Relaxed surfaces of Sr2In2O5 (Ima2)

Miller indices refer to the conventional cell with roughly a = 15.8 Å, b = 6.0 Å, c = 5.8 Å. A slab's termination, or an adsorbate's site, needn't be the most stable one. Unless it was free, the lattice is the bulk crystal's, which may come from another functional.

A (901) slab (28 In, 70 O and 28 Sr atoms), relaxed in r2SCAN with the first 48 atoms held:
126
Lattice="6.0665 0 0 -3.0332 27.4378 0 0 0 27.0291" pbc="T T F"
Sr 0.152 5.07 11.33
O 4.515 9.731 11.428
O 0.715 24.108 11.497
O 0.474 2.446 11.6
O 3.507 17.686 11.589
In 2.649 23.313 11.737
O 1.552 9.879 11.918
Sr 3.185 14.432 12.049
In 0 8.429 12.089
Sr 2.881 2.276 12.174
O 4.585 6.937 12.272
O 2.319 21.314 12.34
O -0.474 14.892 12.433
O -0.474 27.09 12.444
In 0.385 20.519 12.58
O 1.482 7.085 12.762
In 3.033 5.635 12.932
Sr -0.152 11.638 12.892
Sr -2.881 26.919 13.017
O 4.515 4.143 13.116
O 0.715 18.52 13.184
O 3.507 12.098 13.276
O -2.559 24.296 13.287
In 2.649 17.726 13.424
O 1.552 4.291 13.605
Sr 3.185 8.845 13.736
In 0 2.841 13.776
Sr -0.152 24.126 13.861
O 4.585 1.349 13.959
O 2.319 15.726 14.028
O -0.474 9.304 14.12
O -0.474 21.502 14.131
In 0.385 14.932 14.268
O 1.482 1.497 14.449
In 3.033 0.047 14.619
Sr -0.152 6.051 14.58
Sr 3.185 21.332 14.705
O 1.482 25.993 14.803
O 0.715 12.932 14.871
O 3.507 6.51 14.963
O 3.507 18.708 14.974
In 2.649 12.138 15.111
O -1.482 26.141 15.292
Sr 3.185 3.257 15.423
Sr -0.152 18.538 15.548
In 3.033 24.691 15.463
O 1.552 23.199 15.646
O 2.319 10.138 15.715
O 1.965 24.005 7.618
Sr 2.762 0.684 8.078
Sr 0.078 16.143 8.134
O -1.379 21.278 8.247
In 2.989 22.381 8.159
O 0.484 0.784 8.282
O 0.535 13.673 8.335
O 3.486 6.458 8.433
In -0.58 6.752 8.591
Sr 2.855 13.15 8.808
In 0.006 19.738 8.847
Sr 3.18 25.72 8.82
O -1.365 18.071 8.857
O -0.392 4.76 8.992
O 1.486 18.201 8.988
O 1.494 21.237 9.014
O -0.403 25.973 9.034
Sr 0.004 23.237 9.141
O 2.6 10.688 9.231
In 3.601 4.465 9.283
O 3.762 2.345 9.5
O 0.356 8.159 9.603
Sr 0.171 10.83 9.598
O 4.329 15.272 9.561
In 3.041 16.925 9.634
In 5.713 1.554 9.966
O -2.403 23.494 9.962
Sr 2.825 8.31 10.171
O 1.432 15.69 10.228
Sr 3.184 19.96 10.341
In 0.008 14.063 10.391
O 4.62 12.552 10.621
O 2.21 27.021 10.691
O 2.552 4.808 10.937
O -0.526 19.985 10.876
In 0.363 26.08 10.934
O 1.523 12.745 11.077
In 3.044 11.255 11.288
Sr -0.172 17.337 11.29
O -0.531 16.057 15.646
O 5.64 3.376 15.916
In 0.388 9.322 15.967
Sr 5.897 0.702 16.135
O -1.547 23.346 16.066
In 0.004 21.837 16.263
Sr 3.205 16.093 16.391
O 1.505 20.366 16.403
O 0.664 7.284 16.523
O 3.516 1.038 16.652
O 3.769 12.613 16.72
In 2.66 6.58 16.863
O -1.536 20.544 16.882
O 2.234 4.56 17.179
O 1.487 17.662 17.367
In 3.044 19.098 17.382
Sr 0.13 24.697 17.404
Sr 0.065 12.686 17.502
In 0.268 4.241 17.628
O 1.541 14.723 17.563
O -0.373 10.064 17.691
In 0.034 16.18 17.762
O -1.353 17.796 17.776
O 2.592 25.119 17.768
Sr 3.235 10.288 17.97
Sr 2.85 22.28 17.999
O 3.339 7.887 18.221
O 0.358 22.464 18.285
In 2.639 0.777 18.394
O -1.29 14.679 18.44
O 0.581 0.966 18.493
In 3.042 13.646 18.511
Sr -0.447 7.62 18.745
Sr 0.164 19.896 18.736
O -0.563 5.325 18.984
O 2.006 12.05 19.069
O 2.534 20.178 19.103
In -2.656 26.388 19.052
O -0.588 26.347 19.223

A (010) slab (12 In, 30 O and 12 Sr atoms), relaxed in r2SCAN:
54
Lattice="5.837 0 0 0 15.8618 0 0 0 24.4297" pbc="T T F"
O 1.814 7.979 8.086
O 1.814 15.813 8.086
O 2.311 11.896 8.533
O 5.328 2.185 8.795
O 5.328 5.746 8.795
In 0.359 11.896 8.861
In 0.137 0.166 9.198
Sr 2.927 1.744 9.155
Sr 2.927 6.187 9.155
In 0.137 7.765 9.198
Sr 3.005 9.729 9.208
Sr 3.005 14.064 9.208
O 5.501 10.072 9.395
O 5.501 13.72 9.395
In 0.052 3.965 9.597
O 2.135 3.965 9.982
O 4.319 0.149 10.627
O 4.319 7.782 10.627
O 1.331 0.491 10.869
O 1.331 7.44 10.869
O 5.108 3.965 11.58
O 2.615 10.121 11.624
O 2.615 13.672 11.624
In 3.014 3.965 11.916
Sr 5.801 9.632 11.939
Sr 5.801 14.16 11.939
In 2.854 0 12.215
In 2.854 7.931 12.215
Sr 5.801 1.702 12.49
Sr 5.801 6.229 12.49
In 3.014 11.896 12.513
O 2.615 2.19 12.806
O 2.615 5.741 12.806
O 5.108 11.896 12.849
O 1.331 8.422 13.561
O 1.331 15.371 13.561
O 4.319 8.08 13.803
O 4.319 15.713 13.803
O 2.135 11.896 14.447
In 0.052 11.896 14.833
O 5.501 2.141 15.034
O 5.501 5.789 15.034
Sr 3.005 1.798 15.222
Sr 3.005 6.133 15.222
In 0.137 8.097 15.232
In 0.137 15.696 15.232
Sr 2.927 9.675 15.275
Sr 2.927 14.118 15.275
In 0.359 3.965 15.569
O 5.328 10.116 15.634
O 5.328 13.677 15.634
O 2.311 3.965 15.896
O 1.814 0.049 16.344
O 1.814 7.882 16.344

A (010) slab with OH added as an adsorbate (1 H, 12 In, 31 O and 12 Sr atoms, net moment 1 μB), relaxed in r2SCAN with the first 34 atoms held:
56
Lattice="5.837 0 0 0 15.8618 0 0 0 24.4297" pbc="T T F"
O 1.814 7.979 6.836
O 1.814 15.813 6.836
O 2.311 11.896 7.283
O 5.328 2.185 7.545
O 5.328 5.746 7.545
In 0.359 11.896 7.611
In 0.137 0.166 7.948
Sr 2.927 1.744 7.905
Sr 2.927 6.187 7.905
In 0.137 7.765 7.948
Sr 3.005 9.729 7.958
Sr 3.005 14.064 7.958
O 5.501 10.072 8.145
O 5.501 13.72 8.145
In 0.052 3.965 8.347
O 2.135 3.965 8.732
O 4.319 0.149 9.377
O 4.319 7.782 9.377
O 1.331 0.491 9.619
O 1.331 7.44 9.619
O 5.108 3.965 10.33
O 2.615 10.121 10.374
O 2.615 13.672 10.374
In 3.014 3.965 10.666
Sr 5.801 9.632 10.689
Sr 5.801 14.16 10.689
In 2.854 0 10.965
In 2.854 7.931 10.965
Sr 5.801 1.702 11.24
Sr 5.801 6.229 11.24
In 3.014 11.896 11.263
O 2.615 2.19 11.556
O 2.615 5.741 11.556
O 5.108 11.896 11.599
O 1.343 8.441 12.314
O 4.378 15.613 12.375
O 4.34 8.08 12.527
O 1.43 15.448 12.532
O 2.186 11.885 13.211
O 5.5 2.239 13.628
In 0.096 11.812 13.557
O 5.534 5.828 13.784
Sr 3.057 1.814 13.99
Sr 3.043 6.121 13.974
In 0.173 8.067 13.988
Sr 2.966 9.649 14.017
In 5.742 15.663 13.998
Sr 2.977 14.09 14.142
In 0.396 3.987 14.264
O 5.376 13.567 14.34
O 5.359 10.062 14.412
O 2.33 3.965 14.683
O 1.662 0.07 15.005
O 1.866 7.862 15.093
O 4.264 0.141 15.462
H 4.696 0.086 16.316

A (010) slab with OH added as an adsorbate (1 H, 12 In, 31 O and 12 Sr atoms, net moment 1 μB), relaxed in r2SCAN with the first 34 atoms held:
56
Lattice="5.837 0 0 0 15.8618 0 0 0 24.4297" pbc="T T F"
O 1.814 7.979 6.836
O 1.814 15.813 6.836
O 2.311 11.896 7.283
O 5.328 2.185 7.545
O 5.328 5.746 7.545
In 0.359 11.896 7.611
In 0.137 0.166 7.948
Sr 2.927 1.744 7.905
Sr 2.927 6.187 7.905
In 0.137 7.765 7.948
Sr 3.005 9.729 7.958
Sr 3.005 14.064 7.958
O 5.501 10.072 8.145
O 5.501 13.72 8.145
In 0.052 3.965 8.347
O 2.135 3.965 8.732
O 4.319 0.149 9.377
O 4.319 7.782 9.377
O 1.331 0.491 9.619
O 1.331 7.44 9.619
O 5.108 3.965 10.33
O 2.615 10.121 10.374
O 2.615 13.672 10.374
In 3.014 3.965 10.666
Sr 5.801 9.632 10.689
Sr 5.801 14.16 10.689
In 2.854 0 10.965
In 2.854 7.931 10.965
Sr 5.801 1.702 11.24
Sr 5.801 6.229 11.24
In 3.014 11.896 11.263
O 2.615 2.19 11.556
O 2.615 5.741 11.556
O 5.108 11.896 11.599
O 4.362 8.229 12.423
O 1.396 8.471 12.381
O 1.335 15.422 12.352
O 4.316 15.604 12.475
O 2.131 11.897 13.194
In 0.046 11.883 13.593
O 5.584 5.911 13.666
O 5.41 2.063 13.789
In 0.082 8.033 13.933
Sr 2.891 1.836 13.958
Sr 2.97 9.697 13.969
Sr 2.912 14.107 13.995
In 0.054 15.744 13.973
Sr 3.013 5.926 14.086
O 5.37 10.079 14.406
O 5.32 13.676 14.377
In 0.047 3.985 14.627
O 2.026 3.875 14.68
O 1.847 7.878 15.025
O 1.77 0.009 15.09
O 4.386 4.571 15.881
H 3.614 3.995 15.967

A (010) slab with OH added as an adsorbate (1 H, 12 In, 31 O and 12 Sr atoms, net moment 1 μB), relaxed in r2SCAN with the first 34 atoms held:
56
Lattice="5.837 0 0 0 15.8618 0 0 0 24.4297" pbc="T T F"
O 1.814 7.979 6.836
O 1.814 15.813 6.836
O 2.311 11.896 7.283
O 5.328 2.185 7.545
O 5.328 5.746 7.545
In 0.359 11.896 7.611
In 0.137 0.166 7.948
Sr 2.927 1.744 7.905
Sr 2.927 6.187 7.905
In 0.137 7.765 7.948
Sr 3.005 9.729 7.958
Sr 3.005 14.064 7.958
O 5.501 10.072 8.145
O 5.501 13.72 8.145
In 0.052 3.965 8.347
O 2.135 3.965 8.732
O 4.319 0.149 9.377
O 4.319 7.782 9.377
O 1.331 0.491 9.619
O 1.331 7.44 9.619
O 5.108 3.965 10.33
O 2.615 10.121 10.374
O 2.615 13.672 10.374
In 3.014 3.965 10.666
Sr 5.801 9.632 10.689
Sr 5.801 14.16 10.689
In 2.854 0 10.965
In 2.854 7.931 10.965
Sr 5.801 1.702 11.24
Sr 5.801 6.229 11.24
In 3.014 11.896 11.263
O 2.615 2.19 11.556
O 2.615 5.741 11.556
O 5.108 11.896 11.599
O 4.336 8.251 12.437
O 1.359 8.418 12.363
O 1.359 15.374 12.363
O 4.336 15.541 12.437
O 2.121 11.896 13.194
In 0.034 11.896 13.595
O 5.426 2.004 13.711
O 5.425 5.926 13.712
In 0.054 8.057 13.946
In 0.054 15.735 13.945
Sr 2.947 1.93 14.043
Sr 2.946 6.001 14.043
Sr 2.923 9.684 13.979
Sr 2.923 14.109 13.979
O 1.94 3.965 14.241
O 5.329 10.106 14.411
O 5.329 13.687 14.411
In 5.836 3.965 14.464
O 1.778 0.037 15.072
O 1.778 7.894 15.073
O 4.262 3.964 15.781
H 4.531 3.966 16.703

A (010) slab with OH added as an adsorbate (1 H, 12 In, 31 O and 12 Sr atoms, net moment 1 μB), relaxed in r2SCAN with the first 34 atoms held:
56
Lattice="5.837 0 0 0 15.8618 0 0 0 24.4297" pbc="T T F"
O 1.814 7.979 6.836
O 1.814 15.813 6.836
O 2.311 11.896 7.283
O 5.328 2.185 7.545
O 5.328 5.746 7.545
In 0.359 11.896 7.611
In 0.137 0.166 7.948
Sr 2.927 1.744 7.905
Sr 2.927 6.187 7.905
In 0.137 7.765 7.948
Sr 3.005 9.729 7.958
Sr 3.005 14.064 7.958
O 5.501 10.072 8.145
O 5.501 13.72 8.145
In 0.052 3.965 8.347
O 2.135 3.965 8.732
O 4.319 0.149 9.377
O 4.319 7.782 9.377
O 1.331 0.491 9.619
O 1.331 7.44 9.619
O 5.108 3.965 10.33
O 2.615 10.121 10.374
O 2.615 13.672 10.374
In 3.014 3.965 10.666
Sr 5.801 9.632 10.689
Sr 5.801 14.16 10.689
In 2.854 0 10.965
In 2.854 7.931 10.965
Sr 5.801 1.702 11.24
Sr 5.801 6.229 11.24
In 3.014 11.896 11.263
O 2.615 2.19 11.556
O 2.615 5.741 11.556
O 5.108 11.896 11.599
O 4.363 8.006 12.434
O 1.379 8.353 12.418
O 1.365 15.44 12.402
O 4.352 15.79 12.448
O 2.026 11.896 13.026
In 0.04 11.898 13.727
O 5.425 2.142 13.816
O 5.428 5.803 13.824
Sr 2.927 1.753 13.92
Sr 2.93 6.18 13.917
In 5.824 8.126 13.95
In 5.828 15.668 13.95
In 0.29 3.969 14.322
Sr 2.713 13.866 14.349
Sr 2.715 9.942 14.361
O 5.125 10.08 14.362
O 5.123 13.712 14.36
O 2.261 3.97 14.564
O 1.652 0.043 15.123
O 1.655 7.894 15.122
O 1.56 11.901 15.499
H 1.108 11.908 16.347

A (010) slab (12 In, 30 O and 12 Sr atoms), relaxed in HSE06+D4 with the first 34 atoms held:
54
Lattice="5.837 0 0 0 15.8618 0 0 0 24.4297" pbc="T T F"
O 1.814 7.979 6.836
O 1.814 15.813 6.836
O 2.311 11.896 7.283
O 5.328 2.185 7.545
O 5.328 5.746 7.545
In 0.359 11.896 7.611
In 0.137 0.166 7.948
Sr 2.927 1.744 7.905
Sr 2.927 6.187 7.905
In 0.137 7.765 7.948
Sr 3.005 9.729 7.958
Sr 3.005 14.064 7.958
O 5.501 10.072 8.145
O 5.501 13.72 8.145
In 0.052 3.965 8.347
O 2.135 3.965 8.732
O 4.319 0.149 9.377
O 4.319 7.782 9.377
O 1.331 0.491 9.619
O 1.331 7.44 9.619
O 5.108 3.965 10.33
O 2.615 10.121 10.374
O 2.615 13.672 10.374
In 3.014 3.965 10.666
Sr 5.801 9.632 10.689
Sr 5.801 14.16 10.689
In 2.854 0 10.965
In 2.854 7.931 10.965
Sr 5.801 1.702 11.24
Sr 5.801 6.229 11.24
In 3.014 11.896 11.263
O 2.615 2.19 11.556
O 2.615 5.741 11.556
O 5.108 11.896 11.599
O 1.328 8.44 12.287
O 1.328 15.353 12.287
O 4.321 8.075 12.542
O 4.321 15.717 12.542
O 2.136 11.896 13.186
In 0.06 11.896 13.563
O 5.499 2.153 13.755
O 5.499 5.778 13.755
In 0.147 8.11 13.948
In 0.147 15.683 13.948
Sr 3.022 1.805 13.954
Sr 3.022 6.126 13.954
Sr 2.938 9.668 13.991
Sr 2.938 14.124 13.991
In 0.371 3.965 14.26
O 5.325 10.118 14.344
O 5.325 13.674 14.344
O 2.31 3.965 14.598
O 1.822 0.049 15.044
O 1.822 7.882 15.044

A (010) slab with OH added as an adsorbate (1 H, 12 In, 31 O and 12 Sr atoms, net moment 1 μB), relaxed in HSE06+D4 with the first 34 atoms held:
56
Lattice="5.837 0 0 0 15.8618 0 0 0 24.4297" pbc="T T F"
O 1.814 7.979 6.836
O 1.814 15.813 6.836
O 2.311 11.896 7.283
O 5.328 2.185 7.545
O 5.328 5.746 7.545
In 0.359 11.896 7.611
In 0.137 0.166 7.948
Sr 2.927 1.744 7.905
Sr 2.927 6.187 7.905
In 0.137 7.765 7.948
Sr 3.005 9.729 7.958
Sr 3.005 14.064 7.958
O 5.501 10.072 8.145
O 5.501 13.72 8.145
In 0.052 3.965 8.347
O 2.135 3.965 8.732
O 4.319 0.149 9.377
O 4.319 7.782 9.377
O 1.331 0.491 9.619
O 1.331 7.44 9.619
O 5.108 3.965 10.33
O 2.615 10.121 10.374
O 2.615 13.672 10.374
In 3.014 3.965 10.666
Sr 5.801 9.632 10.689
Sr 5.801 14.16 10.689
In 2.854 0 10.965
In 2.854 7.931 10.965
Sr 5.801 1.702 11.24
Sr 5.801 6.229 11.24
In 3.014 11.896 11.263
O 2.615 2.19 11.556
O 2.615 5.741 11.556
O 5.108 11.896 11.599
O 1.344 8.465 12.293
O 4.377 15.611 12.365
O 4.345 8.078 12.509
O 1.432 15.424 12.522
O 2.182 11.885 13.199
In 0.103 11.804 13.539
O 5.492 2.286 13.587
O 5.543 5.839 13.764
Sr 3.089 1.837 13.968
Sr 3.068 6.123 13.955
In 0.191 8.075 13.958
Sr 2.982 9.645 13.981
In 5.747 15.619 13.966
Sr 2.984 14.094 14.089
In 0.42 4.007 14.206
O 5.359 13.548 14.314
O 5.36 10.056 14.376
O 2.34 3.975 14.639
O 1.669 0.079 14.967
O 1.886 7.866 15.045
O 4.295 0.158 15.416
H 4.689 0.092 16.284

A (010) slab with H added as an adsorbate (1 H, 12 In, 30 O and 12 Sr atoms, net moment 1 μB), relaxed in r2SCAN with the first 16 atoms held:
55
Lattice="5.837 0 0 0 15.8618 0 0 0 24.4297" pbc="T T F"
O 1.805 7.98 6.83
O 1.805 15.814 6.834
O 2.298 11.898 7.292
O 5.321 2.186 7.541
O 5.32 5.748 7.545
In 0.345 11.899 7.609
In 0.126 0.166 7.944
Sr 2.919 1.745 7.897
Sr 2.919 6.19 7.899
In 0.126 7.769 7.941
Sr 2.99 9.729 7.963
Sr 2.992 14.065 7.966
O 5.488 10.073 8.139
O 5.489 13.724 8.144
In 0.044 3.966 8.344
O 2.128 3.967 8.724
O 4.302 0.148 9.368
O 4.303 7.791 9.363
O 1.314 0.502 9.622
O 1.312 7.438 9.621
O 5.11 3.965 10.319
O 2.583 10.116 10.395
O 2.591 13.682 10.398
In 3.026 3.965 10.627
Sr 5.798 9.605 10.711
Sr 5.793 14.187 10.71
In 2.847 0.015 10.957
In 2.85 7.924 10.952
Sr 5.822 1.743 11.291
Sr 5.82 6.192 11.286
In 3.007 11.898 11.264
O 2.618 5.719 11.548
O 2.611 2.22 11.561
O 5.1 11.896 11.599
O 1.324 8.345 12.329
O 1.318 15.443 12.325
O 4.301 8.064 12.548
O 4.298 15.745 12.554
O 2.13 11.901 13.201
In 0.046 11.9 13.585
O 5.551 2.154 13.818
O 5.542 5.793 13.815
Sr 2.962 1.797 13.925
Sr 2.956 6.158 13.91
In 0.131 8.051 14.012
Sr 2.925 9.672 14.007
Sr 2.923 14.132 14.005
In 0.132 15.75 14.009
O 5.339 10.098 14.362
O 5.336 13.702 14.36
In 5.83 3.975 14.85
O 2.198 3.979 14.977
O 1.847 0.069 15.099
O 1.847 7.875 15.1
H 2.41 3.989 15.917

A (010) slab with H added as an adsorbate (1 H, 12 In, 30 O and 12 Sr atoms, net moment 1 μB), relaxed in r2SCAN with the first 16 atoms held:
55
Lattice="5.837 0 0 0 15.8618 0 0 0 24.4297" pbc="T T F"
O 1.805 7.98 6.83
O 1.805 15.814 6.834
O 2.298 11.898 7.292
O 5.321 2.186 7.541
O 5.32 5.748 7.545
In 0.345 11.899 7.609
In 0.126 0.166 7.944
Sr 2.919 1.745 7.897
Sr 2.919 6.19 7.899
In 0.126 7.769 7.941
Sr 2.99 9.729 7.963
Sr 2.992 14.065 7.966
O 5.488 10.073 8.139
O 5.489 13.724 8.144
In 0.044 3.966 8.344
O 2.128 3.967 8.724
O 4.266 0.135 9.316
O 4.3 7.794 9.37
O 1.288 7.449 9.647
O 1.273 0.448 9.661
O 5.105 3.939 10.309
O 2.61 10.126 10.404
O 2.598 13.65 10.35
In 3.01 3.954 10.664
Sr 5.798 9.62 10.685
Sr 5.768 14.22 10.661
In 2.846 7.939 10.958
In 2.837 15.847 10.973
Sr 5.692 6.17 11.2
Sr 5.787 1.735 11.289
In 3.001 11.915 11.269
O 2.637 2.174 11.539
O 2.857 5.794 11.516
O 5.096 11.883 11.669
O 1.35 8.433 12.346
O 1.351 15.261 12.356
O 4.365 15.613 12.445
O 4.349 8.265 12.561
O 2.153 11.917 13.234
In 0.108 12.145 13.543
O 5.501 5.81 13.7
O 5.523 2.055 13.774
In 0.135 7.877 13.935
Sr 2.874 9.66 13.95
Sr 3.005 1.908 14.008
Sr 2.973 6.068 13.996
Sr 2.976 14.205 14.039
In 0.181 15.798 14.008
O 5.408 10.29 14.543
O 5.36 13.776 14.547
O 2.162 4.004 14.552
In 0.153 3.932 14.749
O 1.898 0.104 15.1
O 1.758 7.968 15.133
H 5.674 10.33 15.47

A (010) slab with H added as an adsorbate (1 H, 12 In, 30 O and 12 Sr atoms, net moment 1 μB), relaxed in r2SCAN with the first 16 atoms held:
55
Lattice="5.837 0 0 0 15.8618 0 0 0 24.4297" pbc="T T F"
O 1.805 7.98 6.83
O 1.805 15.814 6.834
O 2.298 11.898 7.292
O 5.321 2.186 7.541
O 5.32 5.748 7.545
In 0.345 11.899 7.609
In 0.126 0.166 7.944
Sr 2.919 1.745 7.897
Sr 2.919 6.19 7.899
In 0.126 7.769 7.941
Sr 2.99 9.729 7.963
Sr 2.992 14.065 7.966
O 5.488 10.073 8.139
O 5.489 13.724 8.144
In 0.044 3.966 8.344
O 2.128 3.967 8.724
O 4.273 7.812 9.297
O 4.3 0.193 9.395
O 1.288 0.465 9.649
O 1.289 7.44 9.642
O 5.112 3.917 10.334
O 2.539 10.148 10.36
O 2.931 13.688 10.404
Sr 5.634 14.113 10.632
In 3.014 3.942 10.652
Sr 5.805 9.574 10.696
In 2.859 7.936 10.942
In 2.817 15.845 10.979
Sr 5.806 1.719 11.276
Sr 5.813 6.198 11.311
In 3.02 11.868 11.295
O 2.701 5.739 11.513
O 2.619 2.165 11.584
O 5.125 11.837 11.618
O 1.368 8.392 12.342
O 1.296 15.149 12.268
O 4.366 8.169 12.433
O 4.26 15.766 12.618
O 2.154 11.909 13.237
In 0.07 11.806 13.577
O 5.523 5.958 13.837
Sr 3.013 6.14 13.942
In 0.071 15.485 13.897
Sr 2.998 1.95 14.031
O 5.583 2.218 14.028
In 0.182 8.079 14.027
Sr 2.974 9.645 14.018
Sr 2.882 14.13 14.057
O 5.249 13.559 14.404
O 5.358 10.067 14.457
H 0.331 1.845 14.716
O 2.207 4.042 14.659
O 1.657 0.189 15.007
In 0.257 4.348 15.059
O 1.902 7.888 15.117

A (010) slab with H added as an adsorbate (1 H, 12 In, 30 O and 12 Sr atoms, net moment 1 μB), relaxed in r2SCAN with the first 16 atoms held:
55
Lattice="5.837 0 0 0 15.8618 0 0 0 24.4297" pbc="T T F"
O 1.805 7.98 6.83
O 1.805 15.814 6.834
O 2.298 11.898 7.292
O 5.321 2.186 7.541
O 5.32 5.748 7.545
In 0.345 11.899 7.609
In 0.126 0.166 7.944
Sr 2.919 1.745 7.897
Sr 2.919 6.19 7.899
In 0.126 7.769 7.941
Sr 2.99 9.729 7.963
Sr 2.992 14.065 7.966
O 5.488 10.073 8.139
O 5.489 13.724 8.144
In 0.044 3.966 8.344
O 2.128 3.967 8.724
O 4.279 0.13 9.326
O 4.251 7.829 9.274
O 1.292 0.489 9.637
O 1.221 7.463 9.705
O 5.146 3.945 10.324
O 2.508 10.117 10.418
O 2.56 13.671 10.367
In 3.046 3.939 10.628
Sr 5.821 9.613 10.685
Sr 5.784 14.201 10.71
In 2.852 7.937 10.911
In 2.847 0.015 10.956
In 2.991 11.915 11.238
Sr 5.81 1.727 11.314
Sr 5.688 6.178 11.29
O 2.664 2.186 11.537
O 2.946 5.787 11.459
O 5.07 11.861 11.637
O 1.332 15.401 12.333
O 4.391 8.277 12.363
O 1.494 8.237 12.523
O 4.34 15.646 12.471
O 2.121 11.893 13.192
In 0.046 11.927 13.602
O 5.482 2.085 13.821
O 5.457 6.014 13.899
Sr 2.913 6.11 13.875
Sr 2.973 9.732 13.878
Sr 2.944 1.892 13.994
In 0.039 8.096 13.959
Sr 2.925 14.173 13.987
In 0.131 15.762 14.01
O 5.37 10.094 14.434
O 5.334 13.695 14.411
O 2.11 4.05 14.469
In 0.111 3.97 14.766
O 1.844 0.065 15.104
O 1.841 8.009 15.282
H 1.659 7.959 16.223

A (010) slab (12 In, 30 O and 12 Sr atoms), relaxed in r2SCAN with the first 16 atoms held:
54
Lattice="5.837 0 0 0 15.8618 0 0 0 24.4297" pbc="T T F"
O 1.805 7.98 6.83
O 1.805 15.814 6.834
O 2.298 11.898 7.292
O 5.321 2.186 7.541
O 5.32 5.748 7.545
In 0.345 11.899 7.609
In 0.126 0.166 7.944
Sr 2.919 1.745 7.897
Sr 2.919 6.19 7.899
In 0.126 7.769 7.941
Sr 2.99 9.729 7.963
Sr 2.992 14.065 7.966
O 5.488 10.073 8.139
O 5.489 13.724 8.144
In 0.044 3.966 8.344
O 2.128 3.967 8.724
O 4.312 0.156 9.378
O 4.311 7.78 9.376
O 1.32 0.475 9.616
O 1.319 7.464 9.614
O 5.105 3.967 10.329
O 2.606 10.125 10.381
O 2.604 13.675 10.384
In 3.011 3.967 10.656
Sr 5.796 9.632 10.689
Sr 5.799 14.167 10.692
In 2.849 0.003 10.964
In 2.847 7.935 10.962
Sr 5.798 1.702 11.24
Sr 5.794 6.236 11.235
In 3.012 11.899 11.271
O 2.605 2.192 11.544
O 2.611 5.745 11.538
O 5.106 11.899 11.597
O 1.324 8.408 12.315
O 1.324 15.393 12.317
O 4.314 8.088 12.546
O 4.313 15.711 12.55
O 2.131 11.899 13.205
In 0.046 11.899 13.582
O 5.485 2.143 13.788
O 5.487 5.793 13.782
Sr 2.989 1.798 13.962
Sr 2.99 6.137 13.957
In 0.128 8.097 13.986
Sr 2.921 9.675 14.029
Sr 2.92 14.123 14.03
In 0.128 15.701 13.988
In 0.342 3.969 14.318
O 5.322 10.118 14.382
O 5.322 13.68 14.382
O 2.297 3.969 14.628
O 1.805 0.052 15.1
O 1.806 7.883 15.098

A (010) slab with H2O added as an adsorbate (2 H, 12 In, 31 O and 12 Sr atoms), relaxed in r2SCAN with the first 16 atoms held:
57
Lattice="5.837 0 0 0 15.8618 0 0 0 24.4297" pbc="T T F"
O 1.805 7.98 6.83
O 1.805 15.814 6.834
O 2.298 11.898 7.292
O 5.321 2.186 7.541
O 5.32 5.748 7.545
In 0.345 11.899 7.609
In 0.126 0.166 7.944
Sr 2.919 1.745 7.897
Sr 2.919 6.19 7.899
In 0.126 7.769 7.941
Sr 2.99 9.729 7.963
Sr 2.992 14.065 7.966
O 5.488 10.073 8.139
O 5.489 13.724 8.144
In 0.044 3.966 8.344
O 2.128 3.967 8.724
O 4.259 0.137 9.283
O 4.323 7.767 9.377
O 1.339 7.489 9.612
O 1.257 0.382 9.69
O 5.118 4.007 10.324
O 2.653 10.136 10.382
O 2.557 13.675 10.424
In 3.026 3.986 10.649
Sr 5.818 9.626 10.659
Sr 0.008 14.185 10.725
In 2.871 7.948 10.966
In 2.862 15.85 10.954
Sr 5.783 1.744 11.223
Sr 5.819 6.253 11.219
In 3.061 11.906 11.284
O 2.704 2.177 11.483
O 2.591 5.745 11.553
O 5.165 11.87 11.551
O 1.361 8.454 12.317
O 4.434 15.643 12.34
O 4.354 8.072 12.533
O 1.538 15.552 12.609
O 2.228 11.898 13.237
In 0.126 11.81 13.529
O 5.521 2.211 13.644
O 5.543 5.82 13.778
Sr 3 1.73 13.927
Sr 3.05 6.101 13.959
In 0.189 8.071 13.984
Sr 2.985 9.646 14.022
In 5.815 15.686 13.985
Sr 2.972 14.137 14.135
In 0.403 3.981 14.24
O 5.402 13.583 14.285
O 5.384 10.07 14.411
O 2.348 3.912 14.625
O 1.879 7.845 15.092
O 1.57 0.056 15.36
O 4.273 0.143 15.392
H 4.603 0.096 16.291
H 1.377 0.227 16.283

A (010) slab with H2O added as an adsorbate (2 H, 12 In, 31 O and 12 Sr atoms), relaxed in r2SCAN with the first 16 atoms held:
57
Lattice="5.837 0 0 0 15.8618 0 0 0 24.4297" pbc="T T F"
O 1.805 7.98 6.83
O 1.805 15.814 6.834
O 2.298 11.898 7.292
O 5.321 2.186 7.541
O 5.32 5.748 7.545
In 0.345 11.899 7.609
In 0.126 0.166 7.944
Sr 2.919 1.745 7.897
Sr 2.919 6.19 7.899
In 0.126 7.769 7.941
Sr 2.99 9.729 7.963
Sr 2.992 14.065 7.966
O 5.488 10.073 8.139
O 5.489 13.724 8.144
In 0.044 3.966 8.344
O 2.128 3.967 8.724
O 4.26 0.138 9.288
O 4.321 7.769 9.376
O 1.337 7.486 9.612
O 1.256 0.395 9.685
O 5.116 4.006 10.323
O 2.645 10.135 10.381
O 2.548 13.679 10.428
In 3.023 3.988 10.65
Sr 5.815 9.627 10.658
Sr 0.002 14.189 10.735
In 2.867 7.948 10.966
In 2.852 15.857 10.952
Sr 5.771 1.742 11.222
Sr 5.815 6.253 11.22
In 3.056 11.906 11.278
O 2.698 2.181 11.489
O 5.159 11.873 11.548
O 2.587 5.747 11.554
O 1.354 8.452 12.316
O 4.402 15.637 12.357
O 4.347 8.076 12.533
O 1.495 15.554 12.586
O 2.22 11.902 13.231
In 0.117 11.817 13.526
O 5.507 2.211 13.642
O 5.532 5.823 13.78
Sr 2.989 1.738 13.935
Sr 3.039 6.106 13.961
In 0.181 8.075 13.983
Sr 2.977 9.653 14.021
In 5.8 15.692 13.988
Sr 2.96 14.148 14.108
In 0.385 3.982 14.244
O 5.383 13.588 14.279
O 5.375 10.077 14.406
O 2.331 3.919 14.63
O 1.871 7.853 15.091
O 1.558 0.043 15.353
O 4.257 0.15 15.393
H 1.351 0.185 16.278
H 4.549 15.821 16.284
